Relaxed structures from a DFT study of interstitial F in amorphous In-Ga oxide (In:Ga = 1:1)

They can include metastable forms and reference structures, such as a clean host or a free molecule. Learned potentials proposed many of the starting structures, and made any amorphous part.

A periodic cell (FGa36In36O108, charge -1), relaxed in r2SCAN:
181
Lattice="13.2129 0 0 0 13.2129 0 0 0 13.2129" pbc="T T T"
O 2.759 7.876 0.095
O 1.946 10.996 0.123
O 5.751 0.188 0.194
O 12.843 3.423 0.233
Ga 13.149 5.21 0.235
In 8.074 8.393 0.186
O 8.928 12.089 0.267
In 4.648 2.11 0.493
Ga 12.653 0.064 0.574
O 2.771 0.936 0.614
O 6.294 3.624 0.569
O 9.962 7.585 0.813
O 11.158 1.171 0.862
Ga 2.838 6.287 0.999
In 13.154 10.229 0.983
In 9.996 5.51 1.215
O 6.656 7.224 1.182
In 3.128 9.599 1.202
O 1.188 5.693 1.543
Ga 2.378 12.522 1.504
O 8.259 1.369 1.728
O 3.507 3.505 1.655
Ga 6.714 0.235 1.752
O 4.448 6.02 1.935
O 8.716 9.623 1.898
O 0.506 12.203 1.879
Ga 8.95 11.429 1.96
O 0.202 1.422 2.069
In 11.893 2.839 2.078
O 3.77 11.476 2.129
O 8.323 5.087 2.341
In 7.359 3.252 2.384
Ga 10.155 8.577 2.406
O 1.302 9.286 2.364
In 2.053 2.315 2.457
O 11.494 4.864 2.503
O 11.655 9.607 2.504
O 5.583 1.462 2.571
Ga 5.521 7.446 2.621
O 4.434 8.874 2.631
O 7.401 12.148 2.841
O 10.26 12.239 3.007
Ga 4.186 4.378 3.204
O 2.472 0.389 3.347
Ga 1.058 5.293 3.354
In 9.291 0.788 3.649
O 0.632 3.531 3.61
O 9.876 7.222 3.576
O 5.974 4.255 3.67
In 0.329 0.193 3.763
O 10.859 2.145 3.756
In 4.706 10.641 3.751
O 2.815 5.46 3.913
In 8.087 6.15 4.119
O 0.051 6.556 4.168
In 0.642 8.593 4.175
In 4.373 0.963 4.271
O 8.312 2.668 4.259
O 3.512 2.879 4.26
O 6.289 7.17 4.263
In 11.267 10.764 4.251
O 6.499 9.842 4.414
In 11.32 5.979 4.509
O 9.354 10.419 4.887
O 12.842 11.902 4.93
In 7.465 11.565 5.05
O 5.199 12.425 5.08
Ga 10.2 3.185 5.171
O 9.534 4.98 5.158
O 2.383 7.64 5.213
O 11.983 8.901 5.172
In 6.76 3.429 5.447
O 8.532 0.03 5.478
O 0.007 1.377 5.462
Ga 0.339 3.179 5.557
O 11.927 4.161 5.605
O 4.008 10.196 5.639
Ga 6.49 8.509 5.702
Ga 2.748 5.905 5.801
O 1.176 9.913 5.829
O 8.304 7.84 6
O 5.204 2.13 6.069
Ga 3.571 3.179 6.23
O 1.861 4.119 6.151
Ga 2.747 9.077 6.246
F 2.556 1.487 6.253
O 4.396 4.973 6.271
O 7.219 5.309 6.327
Ga 9.062 9.487 6.41
Ga 0.771 11.575 6.425
O 10.338 1.904 6.57
Ga 4.216 11.774 6.717
O 11.161 6.688 6.783
Ga 11.891 8.411 6.944
O 7.444 10.274 6.865
O 2.41 12.284 6.919
O 7.581 2.279 7.012
O 5.444 7.766 7.099
Ga 8.912 0.735 7.213
Ga 5.7 5.915 7.225
In 9.052 6.258 7.202
In 12.161 1.051 7.309
O 10.526 9.607 7.526
Ga 5.999 1.261 7.647
O 2.348 6.149 7.62
O 13.172 3.007 7.654
O 12.94 12.319 7.721
O 4.54 0.161 7.802
In 11.79 4.646 7.756
Ga 2.801 0.709 8.008
O 9.77 4.502 8.023
O 2.882 8.745 8.019
O 4.897 10.773 8.115
O 10.248 12.826 8.102
O 7.293 13.1 8.083
O 3.377 2.834 8.231
O 13.172 8.562 8.217
In 1.73 4.204 8.466
Ga 1.478 7.505 8.456
In 8.059 3.478 8.632
Ga 4.616 9.028 8.647
Ga 10.369 11.09 8.718
O 6.197 5.068 8.848
O 0.117 5.58 8.828
In 6.85 11.089 8.811
O 8.271 6.964 9.041
O 9.002 1.664 9.122
O 6.198 2.21 9.329
O 1.838 0.473 9.517
O 8.791 10.517 9.489
O 12.184 1.068 9.575
O 6.247 9.083 9.634
In 0.104 12.476 9.824
In 4.801 3.681 9.899
Ga 10.422 0.898 9.968
O 3.148 5.024 10.085
O 11.595 10.979 10.116
In 7.481 0.65 10.291
Ga 7.39 5.876 10.345
O 1.317 7.554 10.302
O 1.08 10.738 10.334
In 8.37 8.646 10.373
In 12.946 9.154 10.431
O 8.514 4.271 10.519
O 3.787 9.09 10.463
O 11.759 4.375 10.623
Ga 12.867 5.96 10.589
O 11.712 7.403 10.64
O 6.429 12.167 10.683
O 1.383 2.923 10.861
O 9.52 12.956 11.073
In 3.101 7.131 11.296
Ga 10.15 4.015 11.373
O 6.211 4.683 11.428
In 2.808 10.761 11.391
O 3.674 12.657 11.415
In 2.375 1.065 11.543
O 10.56 2.169 11.473
In 12.675 2.471 11.502
Ga 5.519 9.073 11.464
Ga 2.455 4.208 11.642
O 3.876 2.694 11.743
O 8.053 6.92 11.725
O 5.17 7.255 11.725
O 0.936 5.467 11.897
O 9.884 9.13 11.897
O 7.723 1.788 12.027
O 7.208 9.587 12.018
In 10.256 11.176 11.984
O 0.297 0.559 12.123
Ga 5.309 12.134 12.137
Ga 7.513 3.581 12.27
Ga 11.194 7.821 12.452
O 12.679 8.926 12.62
O 4.676 10.412 12.586
O 3.465 5.341 12.739
In 9.396 0.931 13.039
O 9.22 4.113 13.001
O 11.582 6.013 12.995
In 5.625 5.787 13.179
O 11.887 11.661 13.2

A periodic cell (FGa36In36O108, charge -1), relaxed in HSE06:
181
Lattice="13.2129 0 0 0 13.2129 0 0 0 13.2129" pbc="T T T"
O 2.752 7.865 0.123
O 1.946 10.967 0.145
O 5.733 0.205 0.184
Ga 13.162 5.215 0.238
In 8.062 8.369 0.169
O 12.84 3.435 0.264
O 8.927 12.071 0.272
In 4.631 2.114 0.482
Ga 12.649 0.07 0.579
O 2.77 0.929 0.623
O 6.285 3.599 0.563
O 9.929 7.564 0.815
O 11.152 1.177 0.87
Ga 2.842 6.27 1.012
In 13.129 10.239 0.993
O 6.668 7.167 1.14
In 10.001 5.493 1.206
In 3.075 9.571 1.261
Ga 2.378 12.512 1.494
O 1.194 5.683 1.553
Ga 6.686 0.214 1.749
O 8.238 1.328 1.744
O 3.511 3.471 1.699
O 4.448 6.007 1.939
O 8.674 9.593 1.889
O 0.51 12.21 1.873
Ga 8.885 11.401 1.959
O 0.195 1.417 2.092
In 11.896 2.832 2.093
O 3.737 11.45 2.144
O 8.335 5.024 2.322
In 7.33 3.217 2.381
Ga 10.114 8.56 2.405
O 1.255 9.281 2.385
In 2.044 2.3 2.465
O 11.462 4.839 2.519
O 11.601 9.611 2.479
O 5.576 1.452 2.572
Ga 5.537 7.421 2.566
O 4.518 8.895 2.577
O 7.295 12.066 2.808
O 10.178 12.223 3.013
Ga 4.179 4.351 3.24
O 2.479 0.401 3.364
Ga 1.063 5.281 3.359
In 9.294 0.801 3.643
O 0.648 3.523 3.617
O 9.867 7.199 3.577
O 5.968 4.214 3.683
In 4.794 10.656 3.698
In 0.354 0.188 3.772
O 10.854 2.139 3.759
O 2.816 5.449 3.912
In 8.114 6.072 4.081
O 8.302 2.663 4.248
O 0.047 6.543 4.164
O 6.353 7.139 4.184
In 0.631 8.571 4.193
In 11.253 10.758 4.218
In 4.388 0.982 4.271
O 3.503 2.863 4.324
In 11.321 5.962 4.492
O 6.504 9.841 4.515
O 9.36 10.377 4.848
O 12.851 11.87 4.884
O 5.221 12.446 5.047
In 7.513 11.564 5.064
Ga 10.223 3.173 5.179
O 9.55 4.96 5.157
O 2.412 7.651 5.166
O 11.978 8.906 5.164
O 8.543 0.046 5.464
O 0.01 1.375 5.454
In 6.776 3.41 5.455
O 3.952 10.243 5.528
Ga 0.36 3.175 5.572
O 11.939 4.158 5.591
Ga 6.499 8.391 5.629
Ga 2.749 5.923 5.791
O 1.144 9.855 5.864
O 8.298 7.87 6.042
O 5.207 2.142 6.099
O 1.866 4.146 6.154
Ga 2.772 9.088 6.195
Ga 3.592 3.213 6.293
O 4.397 5.024 6.25
O 7.231 5.308 6.302
Ga 9.068 9.512 6.412
Ga 0.743 11.533 6.392
F 2.485 1.55 6.46
O 10.347 1.897 6.581
Ga 4.263 11.759 6.635
O 11.16 6.693 6.77
O 2.418 12.207 6.848
Ga 11.888 8.417 6.939
O 7.6 10.474 6.921
O 7.588 2.288 7.023
O 5.465 7.755 7.053
Ga 8.908 0.725 7.217
Ga 5.718 5.913 7.215
In 9.058 6.269 7.199
In 12.179 1.079 7.314
O 10.532 9.615 7.523
O 13.171 3.023 7.633
O 2.28 6.21 7.588
Ga 5.973 1.281 7.68
In 11.801 4.661 7.719
O 12.981 12.353 7.689
O 4.514 0.151 7.771
Ga 2.736 0.477 7.991
O 9.788 4.521 8.018
O 2.918 8.777 7.972
O 4.959 10.772 8.024
O 10.23 12.809 8.114
O 7.278 13.146 8.106
O 13.154 8.57 8.229
O 3.478 3.084 8.252
In 1.749 4.28 8.444
Ga 1.501 7.591 8.457
In 8.099 3.467 8.622
Ga 4.618 9.08 8.653
Ga 10.344 11.076 8.729
O 6.225 5.098 8.843
In 6.875 11.123 8.819
O 0.092 5.541 8.855
O 8.301 6.978 9.035
O 9.018 1.66 9.136
O 6.198 2.235 9.34
O 1.819 0.449 9.518
O 8.793 10.514 9.543
O 12.184 1.037 9.562
O 6.237 9.113 9.629
In 0.08 12.45 9.802
In 4.805 3.741 9.876
Ga 10.43 0.874 9.973
O 3.148 5.101 10.129
O 11.596 10.972 10.107
In 7.48 0.686 10.292
Ga 7.425 5.869 10.32
O 1.332 7.59 10.293
In 8.361 8.648 10.379
O 3.774 9.115 10.449
O 1.07 10.743 10.362
O 8.521 4.261 10.499
In 12.944 9.152 10.45
Ga 12.853 5.942 10.602
O 11.763 4.368 10.705
O 11.731 7.402 10.671
O 6.419 12.212 10.666
O 1.382 2.915 10.911
O 9.534 12.947 11.092
In 3.085 7.14 11.308
Ga 10.137 3.975 11.37
O 6.231 4.691 11.426
In 2.797 10.762 11.42
O 3.64 12.665 11.414
In 2.364 1.076 11.544
O 10.579 2.147 11.476
In 12.677 2.48 11.548
Ga 5.507 9.087 11.46
Ga 2.464 4.215 11.637
O 3.874 2.704 11.74
O 8.042 6.932 11.692
O 5.129 7.282 11.745
O 0.94 5.479 11.901
O 9.886 9.128 11.91
O 7.758 1.793 12.031
O 7.2 9.566 12.018
In 10.256 11.166 11.992
Ga 5.292 12.163 12.111
O 0.297 0.582 12.15
Ga 7.507 3.578 12.28
Ga 11.197 7.828 12.472
O 4.681 10.445 12.548
O 12.667 8.95 12.63
O 3.465 5.323 12.765
In 9.399 0.898 13.047
O 9.212 4.128 12.983
In 5.601 5.779 13.146
O 11.608 6.049 13.055
O 11.88 11.67 13.205
